Relaxed structures: R-3c NdAlO3(11-20) on F-43m InP(110)

2 cells of NdAlO3(11-20) on 3 of InP(110), with [2-201] along [1-1-2]; the film is strained by −3.0% and −4.1% in the plane and +2.2% along its normal. The learned potential PET-MAD placed the film on the substrate, for up to three pairs of terminations. DFT then relaxed up to 6 Å on each side of the interface, with the rest of the substrate held and the rest of the film rigid, and the same atoms of each slab alone.

The interface (28 Al, 33 In, 28 Nd, 84 O and 33 P atoms), relaxed in r2SCAN+rVV10:
206
Lattice="4.162 5.886 0 -8.3241 5.886 0 0 0 56" pbc="T T F"
P -2.083 4.235 7.26
P 2.079 4.235 7.26
P -2.083 10.121 7.26
In -4.165 5.468 7.921
In -0.003 5.468 7.921
In -4.165 11.354 7.921
In -2.078 2.93 9.481
In -6.24 8.816 9.481
In -2.078 8.816 9.481
P 0.002 1.466 9.581
P -4.16 7.352 9.581
P 0.002 7.352 9.581
P -2.08 4.383 11.614
P 2.082 4.383 11.614
P -2.08 10.269 11.614
In -4.16 5.865 11.675
In 0.002 5.865 11.675
In -4.16 11.752 11.675
P 0 1.472 13.721
In -2.081 2.943 13.721
In 2.081 2.943 13.721
P -4.162 7.357 13.721
P 0 7.357 13.721
In -2.081 8.829 13.721
In 0 0 15.802
P -6.243 4.414 15.802
P -2.081 4.415 15.802
P 2.081 4.415 15.802
In -4.162 5.886 15.802
In 0 5.886 15.802
P 0 1.472 17.883
In -2.081 2.943 17.883
In 2.081 2.943 17.883
P -4.162 7.357 17.883
P 0 7.357 17.883
In -2.081 8.829 17.883
In 0 0 19.964
P -6.243 4.414 19.964
P -2.081 4.415 19.964
P 2.081 4.415 19.964
In -4.162 5.886 19.964
In 0 5.886 19.964
P 0 1.472 22.045
In -2.081 2.943 22.045
In 2.081 2.943 22.045
P -4.162 7.357 22.045
P 0 7.357 22.045
In -2.081 8.829 22.045
P 2.067 4.416 24.075
In -4.165 5.846 24.101
In 0.008 5.896 24.127
In 4.135 5.896 24.127
P -2.115 10.286 24.15
P -2.056 4.394 24.201
In 1.96 2.92 26.109
P 0.062 7.457 26.148
P -4.242 7.369 26.154
In -2.091 8.748 26.201
P -0.023 1.393 26.272
In -1.993 3.011 26.399
In -4.26 5.63 27.955
In -4.151 11.252 27.977
P 1.912 4.378 28.113
In -0.017 6.026 28.215
P -2.05 9.942 28.438
P -2.059 4.493 28.527
O -0.121 7.76 29.908
O -4.125 6.15 30.055
O 0.175 2.959 30.163
O -4.416 11.093 30.154
O 0.012 5.479 30.86
Nd -2.139 7.015 30.918
O -4.276 8.537 30.871
Nd -4.203 4.008 31.019
Nd 2.015 4.043 30.999
Al -0.982 3.967 31.126
Al -3.301 10.047 31.186
Al -5.126 6.995 31.292
Al 0.856 7.015 31.267
Nd -0.054 1.162 31.37
O -2.171 2.55 31.359
O -6.286 5.586 31.368
O -2.158 5.017 32.22
O -2.116 9.009 32.222
O 2.014 6.08 32.398
O -6.297 7.938 32.409
O -0.133 3.52 32.748
O -4.2 6.516 32.72
O -0.099 7.513 32.675
O -4.161 10.502 32.746
O -4.216 4.062 33.519
O -0.06 1.126 33.729
Al -3.183 5.537 33.843
Al -1.094 8.481 33.846
Nd -2.156 2.585 33.868
Al 0.966 2.617 33.926
Nd -0.069 5.525 33.933
Al 3.073 5.523 33.918
Nd -6.283 5.554 33.868
Nd -4.217 8.498 33.947
O 2.019 4.069 34.182
O -2.137 7.01 34.169
O -2.181 4.612 35.133
O -2.097 9.407 35.134
O 2.051 6.447 35.184
O -6.33 7.575 35.185
O -4.267 6.058 35.33
O -0.009 7.959 35.32
O -0.099 3.146 35.364
O -4.182 10.873 35.36
O -0.06 5.539 36.339
O -4.222 8.482 36.339
Nd -0.059 1.124 36.638
Nd -4.221 4.067 36.638
Al -1.1 4.067 36.614
Nd 2.023 4.068 36.592
Al -5.262 7.01 36.614
Nd -2.139 7.011 36.592
Al 0.981 7.01 36.614
Al -3.181 9.953 36.614
O -2.141 2.596 36.889
O -6.303 5.539 36.889
O 0.047 3.469 37.994
O -2.035 4.939 37.951
O 1.914 6.14 37.954
O -4.115 6.412 37.994
O -0.167 7.61 37.991
O -6.197 7.882 37.951
O -2.248 9.083 37.954
O -4.329 10.553 37.991
O -0.06 1.124 39.056
O -4.222 4.067 39.056
Nd -2.139 2.596 39.309
Al 0.981 2.596 39.331
Nd -6.301 5.539 39.309
Al -3.181 5.539 39.331
Al 3.062 5.538 39.331
Al -1.1 8.482 39.331
Nd -0.059 5.539 39.355
Nd -4.221 8.482 39.355
O 2.021 4.067 39.606
O -2.141 7.01 39.606
O -0.167 3.196 40.708
O -2.248 4.669 40.671
O -4.329 6.139 40.708
O 2.127 6.411 40.668
O -6.41 7.612 40.671
O 0.047 7.884 40.711
O -2.035 9.354 40.668
O -4.115 10.827 40.711
O -0.06 5.539 41.773
O -4.222 8.482 41.773
Al -1.1 4.067 42.048
Nd 2.023 4.068 42.026
Al -5.262 7.01 42.048
Nd -2.139 7.011 42.026
Al 0.981 7.01 42.048
Al -3.181 9.953 42.048
Nd -0.059 1.124 42.072
Nd -4.221 4.067 42.072
O -2.141 2.596 42.323
O -6.303 5.539 42.323
O -2.097 4.958 43.353
O 1.975 6.12 43.354
O -6.259 7.901 43.353
O -2.187 9.063 43.354
O -0.02 3.48 43.483
O -4.182 6.423 43.483
O -0.101 7.601 43.481
O -4.263 10.544 43.481
O -0.062 1.126 44.588
O -4.224 4.069 44.588
Nd -2.139 2.598 44.75
Al 0.98 2.601 44.803
Nd -6.301 5.541 44.75
Al -3.182 5.544 44.803
Nd -0.059 5.54 44.838
Al 3.06 5.536 44.803
Nd -4.221 8.483 44.838
Al -1.102 8.479 44.803
O 2.021 4.067 45.002
O -2.141 7.011 45.002
O -2.14 4.658 46.005
O 2.015 6.421 46.004
O -6.302 7.601 46.005
O -2.147 9.364 46.004
O -0.077 3.215 46.358
O -4.239 6.158 46.358
O -0.044 7.868 46.361
O -4.206 10.811 46.361
Al -1.279 4.157 47.491
O -0.062 5.542 47.541
Al 1.156 6.927 47.49
Al -5.441 7.1 47.491
O -4.224 8.485 47.541
Al -3.006 9.87 47.49
Nd 2.02 4.07 47.574
Nd -2.142 7.013 47.574
Nd -0.06 1.127 47.742
Nd -4.222 4.07 47.742
O -2.14 2.597 47.851
O -6.302 5.54 47.851
O -2.375 5.041 48.664
O 2.252 6.039 48.663
O -6.537 7.984 48.664
O -1.91 8.982 48.663

The strained slab of R-3c NdAlO3(11-20) alone (28 Al, 28 Nd and 84 O atoms), relaxed in r2SCAN+rVV10:
140
Lattice="4.162 5.886 0 -8.3241 5.886 0 0 0 32" pbc="T T F"
O 0.193 3.059 6.767
O -3.969 6.002 6.767
O -0.329 8.007 6.767
O -4.491 10.95 6.767
O -0.068 5.533 7.517
O -4.23 8.476 7.517
Nd 2.013 4.062 7.692
Nd -2.149 7.005 7.692
Nd -0.068 1.119 7.851
O -2.149 2.59 7.903
Al -0.918 3.976 7.879
Nd -4.23 4.062 7.851
O -6.311 5.533 7.903
Al -5.08 6.919 7.879
Al 0.782 7.09 7.879
Al -3.38 10.033 7.879
O -2.138 4.957 8.99
O 2.002 6.11 8.991
O -6.3 7.9 8.99
O -2.16 9.053 8.991
O -0.091 3.518 9.407
O -4.253 6.462 9.407
O -0.045 7.548 9.407
O -4.207 10.491 9.407
O -0.068 1.119 10.296
O -4.23 4.062 10.296
Nd -2.149 2.59 10.517
Nd -6.311 5.533 10.517
Al 0.967 2.588 10.559
Al -3.195 5.531 10.559
Nd -0.068 5.533 10.611
Al 3.059 5.536 10.559
Nd -4.23 8.476 10.611
Al -1.103 8.479 10.559
O 2.013 4.062 10.818
O -2.149 7.004 10.818
O -2.18 4.615 11.829
O 2.044 6.452 11.83
O -6.342 7.558 11.829
O -2.118 9.395 11.83
O -0.105 3.127 12.018
O -4.267 6.071 12.018
O -0.03 7.94 12.017
O -4.192 10.883 12.017
O -0.069 5.534 13.009
O -4.231 8.477 13.009
Nd -0.068 1.119 13.308
Nd -4.23 4.062 13.308
Al -1.109 4.062 13.284
Nd 2.014 4.062 13.262
Al -5.271 7.005 13.284
Nd -2.148 7.005 13.262
Al 0.972 7.005 13.284
Al -3.19 9.948 13.284
O -2.15 2.59 13.559
O -6.311 5.533 13.559
O -2.043 4.934 14.621
O 1.906 6.135 14.624
O -6.205 7.877 14.621
O -2.256 9.078 14.624
O 0.038 3.464 14.664
O -4.124 6.407 14.664
O -0.175 7.605 14.661
O -4.337 10.548 14.661
O -0.069 1.119 15.726
O -4.231 4.062 15.726
Nd -2.148 2.591 15.979
Al 0.972 2.59 16.001
Nd -6.31 5.534 15.979
Al -3.19 5.534 16.001
Nd -0.068 5.534 16.025
Al 3.053 5.533 16.001
Nd -4.23 8.477 16.025
Al -1.109 8.476 16.001
O 2.013 4.062 16.276
O -2.149 7.005 16.276
O -2.256 4.663 17.341
O 2.119 6.406 17.338
O -6.418 7.606 17.341
O -2.043 9.348 17.338
O -0.175 3.191 17.378
O -4.337 6.134 17.378
O 0.038 7.879 17.381
O -4.124 10.822 17.381
O -0.069 5.534 18.443
O -4.231 8.477 18.443
Nd -0.068 1.119 18.742
Nd -4.23 4.062 18.742
Al -1.109 4.062 18.718
Nd 2.014 4.062 18.696
Al -5.271 7.005 18.718
Nd -2.148 7.005 18.696
Al 0.972 7.005 18.718
Al -3.19 9.948 18.718
O -2.15 2.59 18.994
O -6.311 5.533 18.994
O -2.105 4.953 20.023
O 1.966 6.114 20.025
O -6.267 7.896 20.023
O -2.196 9.057 20.025
O -0.029 3.475 20.153
O -4.191 6.418 20.153
O -0.109 7.596 20.151
O -4.271 10.539 20.151
O -0.071 1.121 21.258
O -4.233 4.064 21.258
Nd -2.148 2.593 21.421
Nd -6.31 5.536 21.421
Al 0.971 2.595 21.473
Al -3.191 5.538 21.473
Nd -0.068 5.535 21.508
Al 3.052 5.531 21.474
Nd -4.23 8.478 21.508
Al -1.11 8.474 21.474
O 2.012 4.062 21.673
O -2.15 7.005 21.673
O -2.149 4.653 22.675
O 2.006 6.416 22.674
O -6.311 7.596 22.675
O -2.156 9.359 22.674
O -0.086 3.21 23.028
O -4.248 6.153 23.028
O -0.053 7.863 23.032
O -4.215 10.806 23.032
Nd 2.011 4.065 24.244
Al -1.288 4.152 24.161
O -0.071 5.536 24.212
Al 1.147 6.921 24.161
Nd -2.151 7.008 24.244
Al -5.45 7.095 24.161
O -4.233 8.479 24.212
Al -3.015 9.864 24.161
Nd -0.069 1.122 24.413
Nd -4.231 4.065 24.413
O -2.148 2.592 24.521
O -6.31 5.535 24.521
O -2.384 5.035 25.335
O 2.243 6.033 25.333
O -6.546 7.978 25.335
O -1.919 8.976 25.333
